Relaxed point defects in Cu6Sn5 (C2/c)

Each is one defect in a periodic cell, named by the atoms that it adds and removes. Nearby atoms may have rearranged, and its site needn't be the most stable one. Unless it was free, the lattice is the bulk crystal's, which may come from another functional.

One interstitial H atom (Cu36HSn30), relaxed in r2SCAN with the lattice free:
67
Lattice="1.5067 0.0116 -9.6902 5.479 11.0321 -0.0186 21.9222 22.0611 -0.0476" pbc="T T T"
Sn 16.728 20.864 -9.48
Sn 22.193 24.549 -9.474
Sn 5.76 6.18 -9.433
Cu 4.697 3.71 -8.674
Cu 15.657 18.341 -8.706
Cu 21.13 22.037 -8.697
Sn 9.095 12.294 -8.411
Sn 14.583 15.861 -8.347
Sn 20.079 19.547 -8.348
Cu 7.758 7.175 -7.763
Cu 18.74 21.879 -7.779
Cu 24.216 25.593 -7.794
Sn 6.569 9.578 -7.302
Sn 12.087 13.275 -7.324
Cu 12.084 15.914 -7.31
Sn 17.579 16.931 -7.311
Cu 17.576 19.583 -7.324
Cu 23.058 23.259 -7.337
H 9.434 10.18 -6.912
Cu 10.921 10.912 -6.884
Cu 21.863 25.554 -6.89
Cu 5.422 7.17 -6.825
Sn 15.101 19.27 -6.257
Sn 20.543 23.216 -6.294
Sn 4.104 4.841 -6.249
Cu 24.96 29.393 -5.964
Cu 8.485 11.061 -5.904
Cu 14 14.672 -5.939
Sn 18.402 20.877 -5.181
Sn 23.891 24.572 -5.198
Sn 12.9 17.165 -5.136
Cu 11.71 14.702 -4.885
Cu 22.666 22.056 -4.909
Cu 17.22 18.382 -4.849
Sn 4.993 8.561 -4.573
Sn 10.486 12.248 -4.583
Sn 15.964 15.903 -4.603
Cu 20.381 22.101 -3.853
Cu 3.942 3.73 -3.814
Cu 14.898 18.423 -3.784
Sn 8.362 9.882 -3.493
Sn 13.84 13.555 -3.5
Sn 24.808 28.269 -3.52
Cu 7.034 7.555 -2.881
Cu 17.998 22.261 -2.925
Cu 23.475 25.936 -2.936
Cu 11.338 13.534 -2.46
Cu 16.821 17.21 -2.471
Sn 16.824 19.861 -2.451
Sn 22.3 23.529 -2.494
Cu 5.86 9.857 -2.441
Sn 11.337 16.181 -2.448
Cu 4.678 7.553 -1.994
Cu 10.162 11.231 -2.002
Cu 21.118 25.928 -2.034
Sn 8.837 13.571 -1.438
Sn 14.313 17.217 -1.423
Sn 19.796 20.918 -1.446
Cu 7.776 11.073 -1.095
Cu 13.248 14.738 -1.101
Cu 24.215 29.464 -1.12
Sn 23.142 26.949 -0.363
Sn 6.71 8.573 -0.298
Sn 12.186 12.232 -0.32
Cu 21.922 22.067 -0.057
Cu 10.958 14.707 -0.047
Cu 16.447 18.383 -0.045
